Relaxed structures from a DFT study of Bi on As's site at the coherent twin boundary on (111) in InAs (F-43m)

They can include metastable forms and reference structures, such as a clean host or a free molecule. Learned potentials proposed many of the starting structures, and made any amorphous part.

A guest at one site (As119BiIn120), relaxed in r2SCAN:
240
Lattice="12.9594 -7.4821 0 0 14.9643 0 0 0 35.287" pbc="T T T"
As 6.48 -3.741 2.633
As 10.8 -3.741 2.634
As 0.001 0 2.633
As 4.32 0 2.634
As 8.64 0 2.627
As 2.161 3.741 2.634
As 6.481 3.741 2.633
As 10.8 3.741 2.634
As 0.001 7.481 2.633
As 4.32 7.482 2.627
As 8.64 7.482 2.634
As 2.16 11.223 2.634
In 8.64 -4.987 3.511
In 2.161 -1.247 3.513
In 6.483 -1.245 3.509
In 10.798 -1.246 3.509
In 0.001 2.494 3.513
In 4.322 2.495 3.511
In 8.641 2.492 3.509
In 2.163 6.236 3.509
In 6.479 6.237 3.509
In 10.801 6.236 3.513
In 0.001 9.975 3.511
In 4.321 9.974 3.509
As 8.639 -4.987 6.154
As 2.162 -1.247 6.155
As 6.486 -1.245 6.151
As 10.797 -1.243 6.151
As 0.001 2.496 6.155
As 4.323 2.496 6.154
As 8.641 2.49 6.151
As 2.165 6.239 6.151
As 6.477 6.238 6.151
As 10.8 6.235 6.155
As 0.001 9.975 6.154
As 4.322 9.972 6.151
In 10.799 -6.233 7.038
In 4.329 -2.497 7.024
In 8.642 -2.494 7.042
In 2.164 1.249 7.038
In 6.481 1.247 7.042
In 10.801 1.249 7.042
In 0.002 4.997 7.024
In 4.321 4.989 7.042
In 8.635 4.985 7.024
In 2.162 8.731 7.042
In 6.482 8.729 7.042
In 0.002 12.468 7.038
As 10.802 -6.234 9.69
As 4.34 -2.504 9.673
As 8.644 -2.493 9.696
As 2.161 1.247 9.69
As 6.48 1.245 9.696
As 10.8 1.251 9.696
As 0.002 5.01 9.673
As 4.319 4.989 9.696
As 8.623 4.978 9.673
As 2.163 8.733 9.696
As 6.483 8.727 9.696
As 0.002 12.472 9.69
In 2.183 -1.259 10.541
In 0.001 2.52 10.54
In 10.78 6.223 10.541
In 8.643 -4.989 10.574
In 6.484 -1.248 10.576
In 10.802 -1.243 10.576
In 4.319 2.494 10.573
In 8.638 2.494 10.576
In 2.161 6.239 10.576
In 6.479 6.234 10.576
In 0.001 9.979 10.573
In 4.324 9.976 10.576
As 8.637 -4.985 13.22
As 2.192 -1.263 13.176
As 6.48 -1.247 13.221
As 10.802 -1.247 13.221
As 0.002 2.53 13.176
As 4.326 2.497 13.22
As 8.642 2.496 13.221
As 2.161 6.235 13.221
As 6.482 6.236 13.221
As 10.771 6.219 13.177
As 0.002 9.972 13.22
As 4.321 9.978 13.221
In 0.001 0.001 13.913
In 6.478 -3.739 14.108
In 10.795 -3.742 14.103
In 4.322 0.007 14.103
In 8.641 0.001 14.097
In 2.167 3.74 14.103
In 6.484 3.744 14.108
In 10.806 3.738 14.104
In 0.001 7.479 14.107
In 4.321 7.483 14.097
In 8.639 7.489 14.104
In 2.156 11.22 14.103
As 8.641 0 16.743
As 4.32 7.483 16.743
As 6.472 -3.736 16.753
As 10.774 -3.695 16.752
Bi 0.001 0 16.75
As 4.373 0.001 16.752
As 6.488 3.746 16.754
As 10.774 3.696 16.753
As 2.187 3.787 16.752
As 0.001 7.474 16.753
As 8.588 7.484 16.753
As 2.186 11.179 16.752
In 4.316 -2.491 17.643
In 8.615 -2.472 17.64
In 10.794 1.215 17.64
In 6.512 1.258 17.639
In 0 4.984 17.643
In 4.345 5.01 17.639
In 8.644 4.991 17.643
In 2.167 8.698 17.639
In 6.449 8.74 17.639
In 10.649 -6.147 17.701
In 2.312 1.335 17.701
In 0 12.296 17.702
As 10.771 -6.219 20.333
As 4.321 -2.495 20.287
As 8.633 -2.493 20.287
As 10.801 1.241 20.287
As 2.187 1.263 20.332
As 6.483 1.252 20.287
As 0 4.991 20.287
As 4.326 4.989 20.287
As 8.637 4.987 20.287
As 2.157 8.723 20.287
As 6.475 8.734 20.287
As -0.001 12.438 20.333
In 8.615 -4.975 21.203
In 10.794 -1.251 21.169
In 2.164 -1.25 21.166
In 6.478 -1.241 21.169
In -0.001 2.499 21.167
In 4.342 2.507 21.203
In 8.644 2.491 21.169
In 2.164 6.231 21.169
In 6.479 6.241 21.169
In 10.794 6.232 21.167
In -0.001 9.949 21.203
In 4.313 9.973 21.169
As 8.627 -4.982 23.839
As 10.797 -1.25 23.813
As 2.159 -1.248 23.812
As 6.477 -1.245 23.813
As -0.001 2.494 23.813
As 4.33 2.5 23.839
As 8.641 2.494 23.813
As 12.958 2.48 23.839
As 2.16 6.232 23.813
As 6.48 6.237 23.813
As 10.798 6.234 23.813
As 4.316 9.976 23.813
In 10.798 -3.742 24.702
In 4.318 -0.001 24.702
In 8.638 -0.001 24.7
In 12.958 -0.014 24.711
In 2.158 3.74 24.702
In 6.489 3.747 24.711
In 10.798 3.741 24.702
In 4.318 7.481 24.7
In 8.638 7.481 24.702
In 12.958 7.481 24.697
In 2.158 11.223 24.702
In 6.466 11.229 24.711
As 12.958 -7.483 27.351
As 6.474 -3.739 27.361
As 10.799 -3.742 27.355
As 4.318 -0.001 27.355
As 8.638 -0.001 27.353
As 12.958 -0.006 27.361
As 2.158 3.74 27.355
As 6.483 3.743 27.361
As 10.798 3.741 27.355
As 4.318 7.481 27.353
As 8.639 7.481 27.355
As 2.159 11.223 27.354
In 8.638 -4.988 28.23
In 2.158 -1.247 28.233
In 6.478 -1.245 28.236
In 10.797 -1.249 28.236
In -0.001 2.492 28.233
In 4.32 2.494 28.23
In 8.641 2.493 28.236
In 2.161 6.233 28.236
In 6.479 6.237 28.236
In 10.799 6.235 28.233
In -0.001 9.975 28.23
In 4.316 9.975 28.236
As 6.478 -1.247 30.878
As 10.797 -1.248 30.878
As -0.001 2.492 30.876
As 4.319 2.493 30.873
As 8.639 2.493 30.878
As 2.159 6.234 30.878
As 6.478 6.235 30.878
As 10.799 6.235 30.876
As -0.001 9.975 30.873
As 4.318 9.975 30.878
As 8.638 9.975 30.873
As 2.158 13.717 30.876
In 10.798 -6.235 31.754
In 4.318 -2.494 31.754
In 8.638 -2.496 31.754
In 2.16 1.247 31.754
In 6.478 1.247 31.754
In 10.8 1.247 31.754
In -0.001 4.987 31.754
In 4.319 4.986 31.754
In 8.639 4.988 31.754
In 2.158 8.729 31.754
In 6.48 8.73 31.754
In -0.001 12.469 31.754
As 10.799 -6.236 34.398
As 4.319 -2.494 34.398
As 8.639 -2.496 34.397
As 2.16 1.247 34.398
As 6.478 1.247 34.397
As 10.8 1.247 34.397
As 0 4.987 34.398
As 4.32 4.986 34.398
As 8.64 4.988 34.398
As 2.158 8.729 34.397
As 6.48 8.729 34.397
As 0 12.47 34.398
In 6.479 -3.741 35.276
In 10.8 -3.742 35.277
In 0 0 35.276
In 4.32 0 35.277
In 8.64 0 35.272
In 2.16 3.74 35.277
In 6.48 3.741 35.276
In 10.8 3.741 35.277
In 0 7.481 35.276
In 4.32 7.482 35.272
In 8.64 7.482 35.277
In 2.16 11.223 35.277
